Relaxed crystal structures

InGaP2 (R3m), relaxed in r2SCAN:
{"group": "R3m", "cell": {"a": 4.014, "c": 19.761}, "sites": [["In", "3a", 0, 0, 0], ["Ga", "3a", 0, 0, 0.4997], ["P", "3a", 0, 0, 0.1293], ["P", "3a", 0, 0, 0.6187]]}
